Relaxed structures from a DFT study of Rh on Mo's site in free-standing monolayer 2H-MoTe2

They can include metastable forms and reference structures, such as a clean host or a free molecule. Learned potentials proposed many of the starting structures, and made any amorphous part.

A slab (Mo35RhTe72, charge -2, net moment 1 μB), relaxed in HSE06:
108
Lattice="21.0747 0 0 -10.5374 18.2512 0 0 0 20" pbc="T T F"
Te -1.742 5.156 8.115
Te -5.179 17.198 8.142
Te 5.163 17.175 8.119
Te 3.513 2.023 8.239
Te 7.035 2.016 8.223
Te 10.545 2.028 8.208
Te 14.061 2.01 8.219
Te 1.731 5.122 8.155
Te 5.251 5.073 8.226
Te 8.78 5.068 8.221
Te 12.313 5.064 8.227
Te 15.842 5.072 8.23
Te -3.513 8.137 8.217
Te -0.003 8.134 8.231
Te 3.51 8.121 8.214
Te 7.026 8.113 8.214
Te 10.542 8.112 8.217
Te 14.055 8.114 8.21
Te 5.258 11.146 8.21
Te -5.259 11.155 8.207
Te -1.752 11.164 8.202
Te 1.747 11.157 8.206
Te 8.777 11.162 8.222
Te 12.3 11.163 8.228
Te -6.992 14.19 8.204
Te -3.495 14.185 8.223
Te -0.004 14.186 8.202
Te 3.484 14.173 8.218
Te 6.986 14.186 8.212
Te 10.539 14.209 8.212
Te -1.734 17.229 8.209
Te 1.735 17.226 8.218
Te 17.604 1.998 8.294
Te -8.7 17.249 8.284
Te 8.693 17.239 8.278
Te -0.033 1.896 8.444
Mo 10.532 0.005 10.001
Mo 5.292 3.045 10
Mo 8.796 3.033 10.001
Mo 12.296 3.023 10.001
Mo 15.792 3.04 10
Mo 1.805 3.201 10
Mo -1.774 3.306 10
Mo -3.449 6.121 10
Mo -0.025 6.094 10
Mo 3.473 6.103 10
Mo 7.02 6.092 10
Mo 10.542 6.084 10.001
Mo 14.071 6.1 10.001
Mo -5.277 9.141 10
Mo 5.27 9.127 10
Mo 8.782 9.127 10
Mo 12.301 9.124 10
Mo -1.765 9.165 10
Mo 1.764 9.15 10
Mo 3.498 12.148 10
Mo -6.993 12.174 10
Mo -3.501 12.155 10
Mo -0.005 12.172 10
Mo 6.997 12.16 10
Mo 10.535 12.183 10
Mo 8.743 15.146 10
Mo -8.736 15.156 10
Mo -5.242 15.22 10
Mo -1.734 15.203 10
Mo 1.728 15.192 10
Mo 5.217 15.214 10
Rh 10.539 17.936 10.001
Mo 6.77 18.122 10
Mo -6.798 18.193 10
Mo -3.488 18.213 10
Mo 3.502 18.206 10
Te -0.033 1.896 11.556
Te 17.604 1.998 11.706
Te -8.7 17.249 11.717
Te 8.692 17.239 11.723
Te 3.513 2.023 11.762
Te 7.035 2.016 11.778
Te 10.545 2.028 11.793
Te 14.061 2.01 11.781
Te 1.731 5.122 11.844
Te 5.251 5.073 11.774
Te 8.78 5.068 11.78
Te 12.313 5.064 11.774
Te 15.842 5.072 11.771
Te -3.513 8.137 11.784
Te -0.003 8.134 11.769
Te 3.51 8.12 11.786
Te 7.026 8.113 11.787
Te 10.542 8.112 11.784
Te 14.055 8.114 11.791
Te 5.258 11.146 11.791
Te -5.259 11.155 11.794
Te -1.752 11.164 11.799
Te 1.747 11.157 11.794
Te 8.777 11.162 11.779
Te 12.3 11.164 11.773
Te -6.992 14.19 11.797
Te -3.495 14.185 11.778
Te -0.004 14.186 11.799
Te 3.484 14.173 11.782
Te 6.986 14.186 11.788
Te 10.539 14.209 11.789
Te -1.734 17.229 11.791
Te 1.735 17.226 11.782
Te -1.742 5.156 11.885
Te -5.179 17.198 11.859
Te 5.163 17.176 11.881

A slab (Mo35RhTe72, charge -2, net moment 3 μB), relaxed in HSE06:
108
Lattice="21.0747 0 0 -10.5374 18.2512 0 0 0 20" pbc="T T F"
Te -1.738 5.138 8.124
Te 1.737 5.155 8.126
Te -5.153 17.171 8.109
Te 5.161 17.18 8.121
Te 7.025 1.986 8.242
Te 10.537 2.022 8.205
Te 14.05 2.011 8.215
Te 5.232 5.089 8.234
Te 8.763 5.06 8.221
Te 12.296 5.062 8.23
Te 15.823 5.067 8.222
Te -3.518 8.119 8.224
Te 0.004 8.135 8.233
Te 3.512 8.147 8.207
Te 7.025 8.12 8.213
Te 10.532 8.112 8.217
Te 14.044 8.112 8.208
Te -5.263 11.148 8.208
Te -1.75 11.153 8.202
Te 1.751 11.164 8.204
Te 5.264 11.157 8.209
Te 8.78 11.17 8.219
Te 12.295 11.166 8.229
Te -6.994 14.191 8.201
Te -3.488 14.175 8.233
Te 0.007 14.176 8.198
Te 3.491 14.174 8.213
Te 6.992 14.195 8.216
Te 10.543 14.227 8.214
Te -1.716 17.209 8.2
Te 1.738 17.223 8.22
Te 3.504 2.02 8.27
Te 17.595 2.004 8.28
Te 8.688 17.249 8.266
Te -8.674 17.282 8.314
Te 0.034 1.906 8.44
Mo 10.535 -0.002 10
Mo 8.801 3.027 10
Mo 12.291 3.015 10
Mo 15.777 3.045 10
Mo 5.284 3.057 10
Mo -1.768 3.27 10
Mo 1.816 3.289 10
Mo -3.472 6.085 10
Mo -0.005 6.088 10
Mo 3.434 6.147 10
Mo 7.017 6.105 10
Mo 10.525 6.083 10
Mo 14.064 6.096 10
Mo 5.272 9.142 10
Mo 8.781 9.139 10
Mo 12.293 9.122 10
Mo 15.788 9.131 10
Mo -1.763 9.152 10
Mo 1.772 9.165 10
Mo -3.5 12.136 10
Mo -6.997 12.173 10
Mo -0.001 12.167 10
Mo 3.503 12.157 10
Mo 7.005 12.169 10
Mo 10.532 12.194 10
Mo -8.728 15.167 10
Mo -5.245 15.218 10
Mo -1.709 15.195 10
Mo 1.739 15.183 10
Mo 5.218 15.217 10
Mo 8.744 15.186 10
Rh 10.507 17.944 9.999
Mo -3.476 18.138 10
Mo 6.772 18.128 10
Mo -6.71 18.17 10
Mo 3.504 18.217 10
Te 0.034 1.905 11.56
Te 3.504 2.02 11.73
Te 17.595 2.004 11.72
Te 8.688 17.249 11.733
Te -8.674 17.282 11.685
Te 7.025 1.986 11.758
Te 10.537 2.022 11.795
Te 14.05 2.011 11.785
Te 5.232 5.089 11.766
Te 8.763 5.06 11.779
Te 12.296 5.062 11.77
Te 15.824 5.067 11.778
Te -3.518 8.119 11.776
Te 0.004 8.135 11.767
Te 3.512 8.147 11.793
Te 7.025 8.12 11.787
Te 10.532 8.112 11.783
Te 14.044 8.112 11.792
Te -5.263 11.148 11.792
Te -1.75 11.153 11.798
Te 1.751 11.164 11.796
Te 5.264 11.157 11.791
Te 8.78 11.17 11.781
Te 12.295 11.166 11.771
Te -6.994 14.191 11.799
Te -3.488 14.175 11.767
Te 0.007 14.176 11.802
Te 3.491 14.174 11.787
Te 6.992 14.195 11.784
Te 10.543 14.227 11.786
Te -1.716 17.208 11.8
Te 1.738 17.222 11.78
Te -1.738 5.138 11.876
Te 1.737 5.155 11.874
Te -5.153 17.171 11.891
Te 5.161 17.18 11.879

A slab (Mo35RhTe72, charge -2, net moment 1 μB), relaxed in HSE06:
108
Lattice="21.0747 0 0 -10.5374 18.2512 0 0 0 20" pbc="T T F"
Te 8.555 17.117 7.957
Te -5.248 11.135 8.148
Te 5.232 11.121 8.142
Te 8.764 11.133 8.124
Te 12.31 11.143 8.134
Te 6.926 14.111 8.069
Te -6.961 14.157 8.081
Te 3.465 14.169 8.136
Te 10.53 14.193 8.102
Te -8.626 17.209 8.067
Te -5.171 17.211 8.075
Te 5.183 17.205 8.106
Te 7.015 2.027 8.19
Te 10.545 2.031 8.17
Te 14.076 2.034 8.179
Te 17.642 2.049 8.219
Te 3.461 2.082 8.24
Te -1.724 5.075 8.214
Te 1.728 5.089 8.208
Te 5.242 5.077 8.202
Te 8.773 5.062 8.178
Te 12.306 5.064 8.177
Te 15.837 5.07 8.193
Te -3.499 8.11 8.182
Te -0.003 8.108 8.211
Te 3.493 8.115 8.172
Te 7.012 8.097 8.163
Te 10.539 8.099 8.159
Te 14.063 8.098 8.165
Te -1.748 11.143 8.161
Te 1.735 11.142 8.161
Te -3.485 14.18 8.157
Te -0.005 14.184 8.151
Te -1.728 17.236 8.159
Te 1.74 17.233 8.157
Te 0.022 1.751 8.619
Rh 10.435 17.536 9.63
Mo -8.693 15.178 9.84
Mo 8.65 15.157 9.824
Mo 5.259 9.125 9.949
Mo 8.776 9.125 9.932
Mo 12.3 9.124 9.933
Mo 6.992 12.144 9.909
Mo -7 12.173 9.915
Mo -3.502 12.153 9.941
Mo 3.492 12.158 9.936
Mo 10.528 12.16 9.883
Mo -5.256 15.206 9.912
Mo -1.735 15.206 9.943
Mo 1.739 15.199 9.94
Mo 5.231 15.173 9.901
Mo -6.825 18.218 9.906
Mo -3.487 18.212 9.948
Mo 3.499 18.23 9.941
Mo 6.928 18.191 9.891
Mo 10.548 0 9.953
Mo 8.794 3.032 9.96
Mo 12.302 3.033 9.958
Mo 15.825 3.041 9.973
Mo 5.283 3.054 9.984
Mo -3.499 6.111 9.985
Mo -0.001 6.112 10.031
Mo 3.491 6.137 9.986
Mo 7.023 6.09 9.964
Mo 10.541 6.078 9.953
Mo 14.061 6.081 9.963
Mo -5.268 9.129 9.953
Mo -1.762 9.149 9.973
Mo 1.76 9.148 9.972
Mo -0.006 12.172 9.952
Mo -1.766 3.166 10.09
Mo 1.792 3.21 10.103
Te -8.846 17.342 11.493
Te 10.522 14.245 11.595
Te 8.762 17.227 11.578
Te 7.036 2.004 11.739
Te 10.547 2.024 11.746
Te 14.062 2.011 11.736
Te 17.571 1.951 11.745
Te 8.782 5.066 11.74
Te 12.298 5.066 11.74
Te 7.029 8.124 11.733
Te 10.538 8.122 11.72
Te 14.045 8.12 11.735
Te -5.276 11.167 11.725
Te 1.752 11.174 11.746
Te 5.262 11.156 11.721
Te 8.785 11.173 11.691
Te 12.284 11.182 11.687
Te -7.031 14.215 11.699
Te -3.514 14.193 11.707
Te -0.001 14.195 11.74
Te 3.501 14.184 11.714
Te 6.999 14.174 11.689
Te -1.737 17.226 11.739
Te 1.755 17.225 11.735
Te 5.237 17.184 11.715
Te 3.537 1.986 11.757
Te 5.262 5.084 11.754
Te 15.818 5.067 11.757
Te -3.521 8.14 11.759
Te -0.003 8.163 11.773
Te 3.518 8.151 11.766
Te -1.76 11.174 11.75
Te -5.22 17.19 11.767
Te -1.761 5.148 11.862
Te 1.773 5.184 11.872
Te 0.025 2.304 12.043

A slab (Mo35RhTe72, charge -2, net moment 5 μB), relaxed in HSE06:
108
Lattice="21.0747 0 0 -10.5374 18.2512 0 0 0 20" pbc="T T F"
Te -1.74 5.147 8.135
Te 1.744 5.151 8.132
Te -5.149 17.177 8.12
Te 5.153 17.171 8.12
Te 7.031 2.017 8.22
Te 10.54 2.034 8.206
Te 14.049 2.013 8.221
Te 5.256 5.076 8.221
Te 8.777 5.076 8.224
Te 12.302 5.075 8.224
Te 15.822 5.073 8.221
Te -3.516 8.122 8.217
Te -0.001 8.136 8.222
Te 3.514 8.123 8.218
Te 7.028 8.123 8.208
Te 10.538 8.135 8.223
Te 14.047 8.123 8.209
Te -5.257 11.149 8.213
Te 1.744 11.149 8.201
Te 5.25 11.144 8.212
Te -1.749 11.15 8.202
Te 8.772 11.189 8.225
Te 12.299 11.189 8.222
Te -6.939 14.182 8.168
Te -3.47 14.17 8.216
Te -0.002 14.176 8.199
Te 3.466 14.168 8.218
Te 6.925 14.17 8.155
Te -1.728 17.227 8.216
Te 1.73 17.226 8.214
Te 3.49 2.009 8.28
Te 17.592 2.001 8.28
Te 10.534 14.274 8.27
Te -8.695 17.27 8.297
Te 8.702 17.252 8.308
Te 0.007 1.942 8.392
Mo 10.54 0.012 10
Mo 8.792 3.034 10
Mo 12.288 3.033 10
Mo 5.303 3.058 10
Mo 15.78 3.053 10
Mo -1.763 3.261 10
Mo 1.77 3.269 10
Mo -3.478 6.097 10
Mo 0.002 6.107 10
Mo 3.48 6.098 10
Mo 7.015 6.106 10
Mo 10.54 6.097 10
Mo 14.063 6.104 10
Mo -1.762 9.146 10
Mo 1.759 9.147 10
Mo 5.275 9.125 10
Mo 8.768 9.145 10
Mo 12.306 9.148 10
Mo 15.799 9.128 10
Mo -3.49 12.146 10
Mo 3.484 12.141 10
Mo -6.988 12.186 10
Mo -0.001 12.161 10
Mo 6.977 12.183 10
Mo 10.537 12.184 10
Mo 8.582 15.119 10
Mo -8.606 15.153 10
Mo -5.2 15.206 10
Mo -1.723 15.191 10
Mo 1.719 15.193 10
Mo 5.202 15.198 10
Mo -6.745 18.141 10
Mo 6.745 18.135 10
Rh 10.547 18.062 10
Mo -3.488 18.217 10
Mo 3.491 18.21 10
Te 0.007 1.942 11.608
Te 3.49 2.009 11.72
Te 17.592 2.001 11.72
Te 10.534 14.274 11.73
Te -8.695 17.271 11.703
Te 8.702 17.252 11.692
Te 7.031 2.017 11.78
Te 10.54 2.034 11.794
Te 14.05 2.013 11.779
Te 5.256 5.076 11.779
Te 8.777 5.076 11.776
Te 12.302 5.075 11.776
Te 15.822 5.072 11.779
Te -3.516 8.122 11.782
Te -0.001 8.136 11.778
Te 3.514 8.123 11.782
Te 7.028 8.123 11.792
Te 10.538 8.135 11.777
Te 14.047 8.123 11.791
Te -5.257 11.149 11.787
Te 1.744 11.149 11.799
Te 5.25 11.144 11.788
Te -1.749 11.15 11.798
Te 8.772 11.189 11.775
Te 12.299 11.189 11.778
Te -6.939 14.182 11.833
Te -3.47 14.17 11.784
Te -0.002 14.176 11.801
Te 3.466 14.168 11.782
Te 6.925 14.17 11.845
Te -1.728 17.227 11.784
Te 1.73 17.226 11.787
Te -1.74 5.147 11.865
Te 1.744 5.151 11.867
Te -5.149 17.177 11.88
Te 5.154 17.171 11.88

A slab (Mo35RhTe72, charge -2, net moment 1 μB), relaxed in HSE06:
108
Lattice="21.0747 0 0 -10.5374 18.2512 0 0 0 20" pbc="T T F"
Te -1.733 5.162 8.126
Te 1.744 5.15 8.147
Te -5.193 17.186 8.14
Te 5.166 17.181 8.126
Te 7.026 2.01 8.224
Te 10.54 2.028 8.207
Te 14.058 2.013 8.218
Te 5.251 5.074 8.227
Te 8.777 5.067 8.221
Te 12.306 5.065 8.226
Te 15.834 5.07 8.223
Te -3.508 8.128 8.218
Te 0.007 8.146 8.223
Te 3.519 8.133 8.212
Te 7.029 8.114 8.212
Te 10.542 8.116 8.218
Te 14.055 8.112 8.208
Te -5.249 11.143 8.207
Te 5.261 11.149 8.209
Te -1.745 11.159 8.201
Te 1.752 11.161 8.204
Te 8.779 11.166 8.222
Te 12.31 11.164 8.227
Te -6.958 14.168 8.168
Te -3.485 14.179 8.224
Te 0 14.185 8.2
Te 3.484 14.175 8.216
Te 6.973 14.181 8.194
Te 10.536 14.214 8.229
Te -1.739 17.227 8.209
Te 1.733 17.228 8.218
Te 3.497 2.016 8.253
Te 17.611 2.005 8.284
Te -8.74 17.228 8.313
Te 8.705 17.243 8.287
Te 0.005 1.963 8.401
Mo 10.53 0.005 9.999
Mo 5.287 3.044 10
Mo 8.791 3.031 10
Mo 12.294 3.023 10
Mo 15.791 3.048 10
Mo 1.8 3.249 10
Mo -1.759 3.295 10
Mo -3.467 6.105 10
Mo -0.003 6.117 10
Mo 3.479 6.119 10
Mo 7.02 6.094 10
Mo 10.539 6.085 10
Mo 14.071 6.095 10
Mo -5.271 9.129 10
Mo 5.276 9.133 10
Mo 8.779 9.129 10
Mo 12.307 9.122 10
Mo -1.755 9.157 10
Mo 1.77 9.155 10
Mo -3.491 12.144 9.999
Mo -6.974 12.17 10
Mo 0 12.171 9.999
Mo 3.5 12.152 9.999
Mo 6.995 12.17 10
Mo 10.54 12.169 10
Mo -8.66 15.082 10
Mo 8.696 15.145 10
Mo -5.238 15.205 9.999
Mo -1.725 15.202 9.999
Mo 1.731 15.192 9.999
Mo 5.219 15.21 9.999
Mo 6.783 18.131 10
Rh 10.494 18.076 10
Mo -6.806 18.174 10
Mo -3.497 18.205 9.999
Mo 3.499 18.216 9.999
Te 0.005 1.963 11.599
Te 3.497 2.015 11.747
Te 17.611 2.005 11.716
Te -8.74 17.228 11.687
Te 8.704 17.243 11.713
Te 7.026 2.01 11.775
Te 10.54 2.028 11.792
Te 14.058 2.013 11.781
Te 5.252 5.074 11.773
Te 8.777 5.066 11.779
Te 12.306 5.065 11.773
Te 15.834 5.07 11.777
Te -3.508 8.129 11.782
Te 0.007 8.146 11.777
Te 3.519 8.133 11.788
Te 7.029 8.115 11.788
Te 10.542 8.116 11.781
Te 14.056 8.112 11.791
Te -5.249 11.143 11.792
Te 5.261 11.15 11.79
Te -1.745 11.159 11.798
Te 1.752 11.161 11.794
Te 8.779 11.166 11.777
Te 12.31 11.164 11.772
Te -6.957 14.168 11.831
Te -3.485 14.179 11.774
Te 0 14.185 11.799
Te 3.484 14.175 11.783
Te 6.972 14.181 11.805
Te 10.536 14.214 11.77
Te -1.739 17.227 11.789
Te 1.733 17.228 11.781
Te -1.733 5.163 11.874
Te 1.744 5.151 11.853
Te -5.193 17.186 11.859
Te 5.166 17.181 11.873

A slab (Mo35RhTe72, charge +2, net moment 1 μB), relaxed in HSE06:
108
Lattice="21.0747 0 0 -10.5374 18.2512 0 0 0 20" pbc="T T F"
Te 3.522 2.018 8.2
Te 7.029 2.027 8.203
Te 10.524 2.032 8.205
Te 14.019 2.032 8.215
Te 17.5 2.062 8.178
Te 1.742 5.049 8.195
Te -1.773 5.087 8.166
Te 5.262 5.063 8.221
Te 8.772 5.072 8.21
Te 12.277 5.076 8.205
Te 15.785 5.091 8.215
Te -3.521 8.111 8.207
Te 0 8.091 8.229
Te 3.515 8.101 8.212
Te 7.023 8.11 8.202
Te 10.528 8.113 8.21
Te 14.036 8.116 8.205
Te -5.263 11.142 8.211
Te -1.748 11.144 8.209
Te 1.764 11.147 8.206
Te 12.293 11.146 8.203
Te 5.278 11.153 8.212
Te 8.782 11.159 8.219
Te -6.994 14.167 8.208
Te -3.494 14.181 8.206
Te 0.01 14.188 8.209
Te 3.529 14.202 8.227
Te 7.036 14.215 8.194
Te 10.55 14.191 8.201
Te -8.701 17.191 8.196
Te -5.232 17.222 8.21
Te -1.746 17.233 8.211
Te 1.751 17.24 8.207
Te 5.246 17.239 8.166
Te -0.053 1.959 8.333
Te 8.815 17.318 8.329
Mo 7.036 0.006 10.001
Mo 10.539 0.007 9.999
Mo 17.434 0.072 10
Mo 1.787 3.039 10.002
Mo 5.268 3.017 10.001
Mo 8.769 3.041 10
Mo 12.269 3.049 9.999
Mo 15.778 3.056 9.999
Mo 19.189 3.118 10
Mo -0.017 6.026 10
Mo -3.505 6.083 10
Mo 3.484 6.064 10.001
Mo 7.019 6.089 10
Mo 10.527 6.086 9.999
Mo 14.028 6.096 9.999
Mo -1.768 9.117 10
Mo 1.767 9.12 10
Mo 5.278 9.118 10
Mo 8.771 9.125 10
Mo 12.285 9.131 10
Mo 15.796 9.116 10
Mo -3.505 12.16 10
Mo 0.01 12.158 9.999
Mo 3.52 12.157 9.999
Mo 7.028 12.199 10
Mo 10.556 12.177 10
Mo 14.047 12.152 10
Mo -8.752 15.207 10.001
Mo -5.248 15.194 10.001
Mo -1.749 15.202 10
Mo 1.756 15.219 9.999
Mo 5.309 15.248 9.999
Mo 8.797 15.185 10.001
Rh -10.315 18.122 10.002
Mo -7.012 18.228 10.002
Mo 3.516 18.24 9.999
Te -0.054 1.959 11.669
Te 8.813 17.317 11.672
Te 3.522 2.018 11.803
Te 7.03 2.027 11.798
Te 10.524 2.032 11.793
Te 14.019 2.031 11.783
Te 17.499 2.062 11.821
Te 1.742 5.05 11.807
Te -1.773 5.088 11.834
Te 5.262 5.063 11.78
Te 8.773 5.072 11.79
Te 12.277 5.076 11.793
Te 15.784 5.091 11.784
Te -3.521 8.111 11.792
Te 0 8.092 11.771
Te 3.515 8.101 11.788
Te 7.023 8.11 11.798
Te 10.528 8.113 11.789
Te 14.036 8.116 11.794
Te -5.263 11.142 11.789
Te -1.748 11.144 11.79
Te 1.764 11.147 11.793
Te 12.293 11.146 11.797
Te 5.278 11.154 11.787
Te 8.782 11.159 11.78
Te -6.994 14.166 11.794
Te -3.493 14.181 11.794
Te 0.01 14.188 11.789
Te 3.528 14.202 11.771
Te 7.035 14.215 11.806
Te 10.549 14.191 11.801
Te -8.701 17.19 11.807
Te -5.231 17.221 11.792
Te -1.744 17.233 11.789
Te 1.752 17.24 11.791
Te 5.245 17.239 11.832

A slab (Mo35RhTe72, charge +1), relaxed in HSE06:
108
Lattice="21.0747 0 0 -10.5374 18.2512 0 0 0 20" pbc="T T F"
Te 3.512 2.007 8.207
Te 7.026 2.023 8.2
Te 10.52 2.029 8.211
Te 14.007 2.03 8.225
Te 17.465 2.082 8.163
Te 1.735 5.032 8.19
Te -1.78 5.072 8.18
Te 5.257 5.057 8.224
Te 8.77 5.071 8.214
Te 12.274 5.079 8.204
Te 15.782 5.102 8.225
Te -3.516 8.115 8.2
Te 0 8.082 8.235
Te 3.514 8.095 8.218
Te 7.023 8.111 8.202
Te 10.528 8.117 8.214
Te 14.038 8.122 8.211
Te -5.253 11.139 8.213
Te -1.74 11.141 8.212
Te 1.769 11.144 8.205
Te 5.283 11.158 8.218
Te 8.786 11.166 8.223
Te 12.297 11.151 8.2
Te -6.978 14.156 8.209
Te -3.481 14.175 8.202
Te 0.017 14.184 8.212
Te 3.536 14.207 8.235
Te 7.046 14.23 8.191
Te 10.554 14.201 8.207
Te -8.663 17.166 8.174
Te -5.214 17.212 8.21
Te -1.739 17.227 8.212
Te 1.749 17.235 8.201
Te 5.252 17.253 8.18
Te -0.086 1.919 8.359
Te 8.828 17.363 8.357
Mo 7.045 0.004 10
Mo 17.424 0.135 10
Mo 1.773 3.032 9.999
Mo 5.268 3.008 9.999
Mo 8.76 3.037 10
Mo 12.257 3.059 10
Mo 15.767 3.062 10
Mo 19.131 3.09 10
Mo -0.007 6.015 10
Mo -3.502 6.109 10
Mo 3.476 6.051 10
Mo 7.016 6.09 10
Mo 10.527 6.087 10
Mo 14.015 6.103 10.001
Mo -5.266 9.118 10
Mo -1.771 9.116 10
Mo 1.767 9.122 10
Mo 5.281 9.116 10
Mo 8.769 9.127 10
Mo 12.285 9.142 10
Mo 14.055 12.144 10
Mo -3.496 12.161 10
Mo 0.02 12.154 10
Mo 3.52 12.157 10
Mo 7.034 12.211 10
Mo 10.565 12.18 9.999
Mo -8.728 15.205 9.999
Mo -5.229 15.184 9.999
Mo -1.745 15.195 10
Mo 1.755 15.223 10
Mo 5.322 15.247 10
Mo 8.798 15.199 9.999
Rh -10.235 18.072 9.999
Mo -6.998 18.204 9.999
Mo 0.005 18.249 10
Mo 3.494 18.226 10
Te -0.086 1.919 11.64
Te 8.829 17.363 11.642
Te 3.512 2.006 11.792
Te 7.026 2.023 11.799
Te 10.52 2.03 11.79
Te 14.007 2.03 11.775
Te 17.466 2.081 11.837
Te 1.735 5.032 11.81
Te -1.78 5.071 11.82
Te 5.257 5.056 11.776
Te 8.77 5.071 11.786
Te 12.274 5.079 11.797
Te 15.782 5.102 11.776
Te -3.516 8.115 11.8
Te 0 8.082 11.766
Te 3.514 8.094 11.782
Te 7.023 8.11 11.798
Te 10.528 8.117 11.786
Te 14.038 8.122 11.79
Te -5.253 11.14 11.787
Te -1.74 11.142 11.788
Te 1.769 11.144 11.796
Te 5.283 11.158 11.782
Te 8.786 11.166 11.776
Te 12.297 11.151 11.799
Te -6.978 14.157 11.79
Te -3.482 14.176 11.798
Te 0.016 14.184 11.788
Te 3.536 14.207 11.766
Te 7.047 14.23 11.808
Te 10.555 14.202 11.792
Te -8.663 17.166 11.824
Te -5.215 17.212 11.789
Te -1.74 17.228 11.787
Te 1.749 17.235 11.8
Te 5.253 17.254 11.82

A slab (Mo35RhTe72, net moment 1 μB), relaxed in HSE06:
108
Lattice="21.0747 0 0 -10.5374 18.2512 0 0 0 20" pbc="T T F"
Te 3.501 2.004 8.24
Te 7.021 2.026 8.206
Te 10.528 2.029 8.207
Te 14.034 2.018 8.225
Te 17.529 2.049 8.215
Te -1.753 5.114 8.157
Te 1.742 5.105 8.154
Te 5.251 5.069 8.222
Te 8.772 5.068 8.22
Te 12.291 5.068 8.213
Te 15.809 5.087 8.223
Te -3.516 8.123 8.206
Te -0.002 8.116 8.231
Te 3.515 8.118 8.218
Te 7.023 8.11 8.204
Te 10.533 8.109 8.213
Te 14.044 8.115 8.212
Te -5.262 11.145 8.21
Te 12.293 11.147 8.206
Te -1.751 11.156 8.211
Te 1.755 11.156 8.202
Te 5.267 11.154 8.211
Te 8.777 11.158 8.228
Te -6.996 14.17 8.223
Te -3.492 14.18 8.203
Te 0.002 14.19 8.207
Te 3.512 14.195 8.233
Te 7.011 14.2 8.187
Te 10.538 14.191 8.208
Te -8.678 17.175 8.175
Te -5.219 17.209 8.194
Te -1.75 17.232 8.218
Te 1.739 17.235 8.206
Te 5.218 17.215 8.15
Te 8.803 17.298 8.35
Te -0.024 1.917 8.39
Mo 7.026 -0.001 10
Mo 10.536 0.006 10
Mo 17.376 0.005 10
Mo 5.277 3.034 10
Mo 8.772 3.03 10
Mo 12.272 3.039 10
Mo 15.78 3.058 10
Mo 1.786 3.177 10.001
Mo 19.232 3.185 10
Mo -3.483 6.109 10
Mo 0.003 6.062 10
Mo 3.477 6.084 10
Mo 7.012 6.093 10
Mo 10.536 6.083 10
Mo 14.042 6.095 10
Mo -5.27 9.126 10
Mo -1.772 9.137 10
Mo 1.763 9.145 10
Mo 5.282 9.128 10
Mo 8.773 9.116 10
Mo 12.288 9.13 10
Mo 14.053 12.143 10
Mo -3.507 12.167 10
Mo 0.008 12.167 10
Mo 3.507 12.151 10
Mo 7.007 12.191 10
Mo 10.554 12.171 10
Mo 8.754 15.148 10
Mo -8.764 15.193 10.001
Mo -5.229 15.2 10
Mo -1.751 15.195 10
Mo 1.737 15.217 10
Mo 5.29 15.229 10
Rh -10.312 18.019 10.001
Mo -6.97 18.171 10.001
Mo 3.5 18.212 10
Te -0.024 1.917 11.611
Te 8.803 17.297 11.652
Te 3.501 2.005 11.761
Te 7.021 2.026 11.794
Te 10.528 2.029 11.793
Te 14.034 2.018 11.775
Te 17.529 2.049 11.785
Te -1.753 5.114 11.843
Te 1.742 5.106 11.847
Te 5.252 5.069 11.778
Te 8.773 5.068 11.78
Te 12.291 5.068 11.787
Te 15.809 5.087 11.777
Te -3.517 8.123 11.794
Te -0.002 8.116 11.769
Te 3.515 8.119 11.782
Te 7.023 8.11 11.796
Te 10.533 8.109 11.787
Te 14.044 8.115 11.788
Te -5.262 11.145 11.79
Te 12.293 11.146 11.794
Te -1.751 11.156 11.789
Te 1.756 11.156 11.798
Te 5.267 11.154 11.789
Te 8.777 11.157 11.772
Te -6.996 14.17 11.778
Te -3.492 14.18 11.797
Te 0.002 14.19 11.793
Te 3.512 14.195 11.767
Te 7.011 14.2 11.813
Te 10.538 14.19 11.793
Te -8.677 17.175 11.826
Te -5.218 17.208 11.807
Te -1.75 17.232 11.782
Te 1.739 17.235 11.794
Te 5.218 17.215 11.85
